Relaxed crystal structures

Cr2IrSe5 (P2/c), relaxed in r2SCAN+rVV10:
{"group": "P2/c", "cell": {"a": 14.192, "b": 3.655, "c": 6.271, "beta": 98.85}, "sites": [["Cr", "4g", 0.3846, 0.2479, 0.3759], ["Ir", "2e", 0, 0.2802, 0.25], ["Se", "2f", 0.5, 0.748, 0.25], ["Se", "4g", 0.094, 0.2247, 0.6179], ["Se", "4g", 0.2905, 0.2527, 0.0088]]}

Cr2IrSe5 (P-1), relaxed in r2SCAN+rVV10:
{"group": "P-1", "cell": {"a": 6.343, "b": 9.611, "c": 6.628, "alpha": 57.91, "beta": 90.36, "gamma": 109.53}, "sites": [["Cr", "1a", 0, 0, 0], ["Cr", "1f", 0.5, 0, 0.5], ["Cr", "2i", 0.5932, 0.2072, 0.9832], ["Ir", "2i", 0.1892, 0.3962, -0.0022], ["Se", "2i", 0.2781, 0.8944, 0.2565], ["Se", "2i", 0.8782, 0.0958, 0.2462], ["Se", "2i", 0.4832, 0.3074, 0.2413], ["Se", "2i", 0.0814, 0.495, 0.2461], ["Se", "2i", 0.6864, 0.6933, 0.2587]]}

Cr2IrSe5 (P-1), relaxed in r2SCAN+rVV10:
{"group": "P-1", "cell": {"a": 6.272, "b": 9.592, "c": 6.718, "alpha": 58.99, "beta": 89.64, "gamma": 109}, "sites": [["Cr", "1a", 0, 0, 0], ["Cr", "1f", 0.5, 0, 0.5], ["Ir", "2i", 0.5946, 0.2158, 0.9731], ["Cr", "2i", 0.1842, 0.4064, -0.0086], ["Se", "2i", 0.2882, 0.9035, 0.2418], ["Se", "2i", 0.878, 0.1042, 0.2383], ["Se", "2i", 0.4798, 0.3032, 0.2385], ["Se", "2i", 0.0834, 0.494, 0.2617], ["Se", "2i", 0.6889, 0.6942, 0.2548]]}

Cr2Se3 (Pbcn), relaxed in r2SCAN+rVV10:
{"group": "Pbcn", "cell": {"a": 9.166, "b": 6.396, "c": 6.572}, "sites": [["Cr", "8d", 0.1034, 0.2521, 0.0403], ["Se", "8d", 0.1545, 0.3907, 0.3996], ["Se", "4c", 0, 0.9483, 0.25]]}

Cr2IrSe5 (C2/m), relaxed in r2SCAN+rVV10:
{"group": "C2/m", "cell": {"a": 12.83, "b": 3.679, "c": 13.519, "beta": 95.51}, "sites": [["Cr", "4i", 0.0926, 0, 0.7892], ["Cr", "4i", 0.3188, 0, 0.8994], ["Ir", "4i", 0.6997, 0, 0.6057], ["Se", "4i", 0.9438, 0, 0.8947], ["Se", "4i", 0.6769, 0, 0.9128], ["Se", "4i", 0.268, 0, 0.7165], ["Se", "4i", 0.8567, 0, 0.5102], ["Se", "4i", 0.5264, 0, 0.6785]]}

Cr2IrSe5 (C2/m), relaxed in r2SCAN+rVV10:
{"group": "C2/m", "cell": {"a": 12.663, "b": 3.697, "c": 13.547, "beta": 95.51}, "sites": [["Cr", "4i", 0.0964, 0, 0.7901], ["Ir", "4i", 0.3183, 0, 0.8991], ["Cr", "4i", 0.7006, 0, 0.6014], ["Se", "4i", 0.9431, 0, 0.8937], ["Se", "4i", 0.6813, 0, 0.9171], ["Se", "4i", 0.2721, 0, 0.7161], ["Se", "4i", 0.8648, 0, 0.5107], ["Se", "4i", 0.5302, 0, 0.6825]]}

Cr2IrSe5 (Pm), relaxed in r2SCAN+rVV10:
{"group": "Pm", "cell": {"a": 6.106, "b": 3.691, "c": 14.055, "beta": 98.49}, "sites": [["Ir", "1a", 0, 0, 0], ["Ir", "1b", 0.555, 0.5, 0.173], ["Cr", "1a", 0.7978, 0, 0.3862], ["Cr", "1a", 0.8988, 0, 0.6124], ["Cr", "1b", 0.3525, 0.5, 0.5991], ["Cr", "1b", 0.4502, 0.5, 0.8217], ["Se", "1b", 0.1552, 0.5, 0.107], ["Se", "1a", 0.6611, 0, 0.0779], ["Se", "1a", 0.4411, 0, 0.2796], ["Se", "1b", 0.9131, 0.5, 0.2888], ["Se", "1b", 0.682, 0.5, 0.5074], ["Se", "1a", 0.1739, 0, 0.4971], ["Se", "1b", 0.0799, 0.5, 0.7137], ["Se", "1a", 0.5676, 0, 0.7052], ["Se", "1a", 0.3422, 0, 0.9247], ["Se", "1b", 0.8376, 0.5, 0.8953]]}

Cr2IrSe5 (C2/c), relaxed in r2SCAN+rVV10:
{"group": "C2/c", "cell": {"a": 15.433, "b": 6.164, "c": 6.634, "beta": 101.04}, "sites": [["Cr", "8f", 0.0591, 0.2461, 0.5748], ["Ir", "4c", 0.25, 0.25, 0], ["Se", "4e", 0, 0.0638, 0.25], ["Se", "8f", 0.0959, 0.4017, 0.9294], ["Se", "8f", 0.2094, 0.108, 0.6368]]}

Cr2IrSe5 (Cm), relaxed in r2SCAN+rVV10:
{"group": "Cm", "cell": {"a": 27.757, "b": 3.706, "c": 6.1, "beta": 93.08}, "sites": [["Ir", "2a", 0, 0, 0], ["Ir", "2a", 0.5865, 0, 0.525], ["Cr", "2a", 0.194, 0, 0.386], ["Cr", "2a", 0.3015, 0, 0.4193], ["Cr", "2a", 0.8026, 0, 0.9303], ["Cr", "2a", 0.4111, 0, 0.4677], ["Se", "2a", 0.5535, 0, 0.8945], ["Se", "2a", 0.039, 0, 0.3742], ["Se", "2a", 0.1393, 0, 0.6888], ["Se", "2a", 0.6453, 0, 0.2225], ["Se", "2a", 0.7502, 0, 0.5777], ["Se", "2a", 0.2507, 0, 0.0649], ["Se", "2a", 0.8558, 0, 0.2807], ["Se", "2a", 0.3517, 0, 0.7723], ["Se", "2a", 0.9621, 0, 0.6239], ["Se", "2a", 0.4471, 0, 0.1094]]}

Cr2IrSe5 (P21/m), relaxed in r2SCAN+rVV10:
{"group": "P2_1/m", "cell": {"a": 6.09, "b": 3.681, "c": 56.509, "beta": 91.85}, "sites": [["Ir", "2e", 0.9393, 0.25, 0.0285], ["Ir", "2e", 0.4653, 0.75, 0.0727], ["Ir", "2e", 0.9786, 0.25, 0.1139], ["Ir", "2e", 0.4794, 0.75, 0.158], ["Cr", "2e", 0.6426, 0.25, 0.2122], ["Cr", "2e", 0.6856, 0.25, 0.2662], ["Cr", "2e", 0.1392, 0.75, 0.264], ["Cr", "2e", 0.1836, 0.75, 0.3182], ["Cr", "2e", 0.3659, 0.25, 0.3686], ["Cr", "2e", 0.4105, 0.25, 0.4229], ["Cr", "2e", 0.8641, 0.75, 0.4205], ["Cr", "2e", 0.9087, 0.75, 0.4748], ["Se", "2e", 0.7782, 0.75, 0.0029], ["Se", "2e", 0.5653, 0.25, 0.0451], ["Se", "2e", 0.09, 0.75, 0.052], ["Se", "2e", 0.8433, 0.75, 0.0886], ["Se", "2e", 0.3466, 0.25, 0.098], ["Se", "2e", 0.6155, 0.25, 0.1347], ["Se", "2e", 0.096, 0.75, 0.1414], ["Se", "2e", 0.3285, 0.25, 0.1836], ["Se", "2e", 0.7932, 0.75, 0.1884], ["Se", "2e", 0.4911, 0.75, 0.2409], ["Se", "2e", 0.9961, 0.25, 0.2382], ["Se", "2e", 0.3333, 0.25, 0.2894], ["Se", "2e", 0.83, 0.75, 0.292], ["Se", "2e", 0.0359, 0.25, 0.3425], ["Se", "2e", 0.5136, 0.75, 0.3443], ["Se", "2e", 0.2168, 0.75, 0.3975], ["Se", "2e", 0.7192, 0.25, 0.3948], ["Se", "2e", 0.0578, 0.25, 0.446], ["Se", "2e", 0.5554, 0.75, 0.4486], ["Se", "2e", 0.7612, 0.25, 0.4991]]}

Cr2IrSe5 (Pnma), relaxed in r2SCAN+rVV10:
{"group": "Pnma", "cell": {"a": 56.439, "b": 3.682, "c": 6.094}, "sites": [["Ir", "4c", 0.2294, 0.25, 0.7773], ["Ir", "4c", 0.1853, 0.75, 0.2644], ["Cr", "4c", 0.1311, 0.25, 0.413], ["Cr", "4c", 0.0774, 0.25, 0.4354], ["Cr", "4c", 0.0792, 0.75, 0.8921], ["Cr", "4c", 0.0252, 0.75, 0.9155], ["Se", "4c", 0.2453, 0.25, 0.1498], ["Se", "4c", 0.2086, 0.25, 0.4074], ["Se", "4c", 0.2019, 0.75, 0.886], ["Se", "4c", 0.1597, 0.25, 0.1064], ["Se", "4c", 0.155, 0.75, 0.5695], ["Se", "4c", 0.1026, 0.75, 0.2482], ["Se", "4c", 0.1051, 0.25, 0.7566], ["Se", "4c", 0.0539, 0.25, 0.0784], ["Se", "4c", 0.0516, 0.75, 0.5723], ["Se", "4c", 0.0009, 0.25, 0.7619]]}

Cr2IrSe5 (Pnma), relaxed in r2SCAN+rVV10:
{"group": "Pnma", "cell": {"a": 55.333, "b": 3.708, "c": 6.123}, "sites": [["Ir", "4c", 0.2281, 0.25, 0.4143], ["Ir", "4c", 0.1834, 0.75, 0.9263], ["Cr", "4c", 0.1356, 0.25, 0.4208], ["Cr", "4c", 0.0782, 0.25, 0.4244], ["Cr", "4c", 0.0819, 0.75, 0.8971], ["Cr", "4c", 0.025, 0.75, 0.9101], ["Se", "4c", 0.2461, 0.25, 0.0448], ["Se", "4c", 0.2077, 0.25, 0.7848], ["Se", "4c", 0.2011, 0.75, 0.2942], ["Se", "4c", 0.1563, 0.25, 0.0527], ["Se", "4c", 0.159, 0.75, 0.5743], ["Se", "4c", 0.1065, 0.75, 0.2531], ["Se", "4c", 0.1061, 0.25, 0.7411], ["Se", "4c", 0.0548, 0.25, 0.0704], ["Se", "4c", 0.0535, 0.75, 0.578], ["Se", "4c", 0.0004, 0.25, 0.7594]]}

IrSe2 (Pnnm), relaxed in r2SCAN+rVV10:
{"group": "Pnnm", "cell": {"a": 5.113, "b": 5.969, "c": 3.803}, "sites": [["Ir", "2a", 0, 0, 0], ["Se", "4g", 0.2288, 0.3675, 0]]}

IrSe2 (P-3m1), relaxed in r2SCAN+rVV10:
{"group": "P-3m1", "cell": {"a": 3.672, "c": 5.092}, "sites": [["Ir", "1a", 0, 0, 0], ["Se", "2d", "1/3", "2/3", 0.2544]]}

Cr2IrSe5 (P21/m), relaxed in r2SCAN+rVV10:
{"group": "P2_1/m", "cell": {"a": 6.167, "b": 3.691, "c": 28.147, "beta": 95.11}, "sites": [["Cr", "2e", -0.0106, 0.25, 0.2372], ["Cr", "2e", 0.0058, 0.25, 0.3457], ["Cr", "2e", 0.4343, 0.25, 0.5504], ["Cr", "2e", 0.4537, 0.25, 0.6591], ["Ir", "2e", 0.6266, 0.25, 0.0543], ["Ir", "2e", 0.8403, 0.25, 0.8627], ["Se", "2e", 0.0137, 0.25, 0.0863], ["Se", "2e", 0.1154, 0.25, 0.6033], ["Se", "2e", 0.1636, 0.25, 0.8164], ["Se", "2e", 0.2804, 0.25, 0.0013], ["Se", "2e", 0.3091, 0.25, 0.1911], ["Se", "2e", 0.3815, 0.25, 0.3918], ["Se", "2e", 0.4861, 0.25, 0.8971], ["Se", "2e", 0.6677, 0.25, 0.2898], ["Se", "2e", 0.7356, 0.25, 0.4987], ["Se", "2e", 0.8316, 0.25, 0.7051]]}
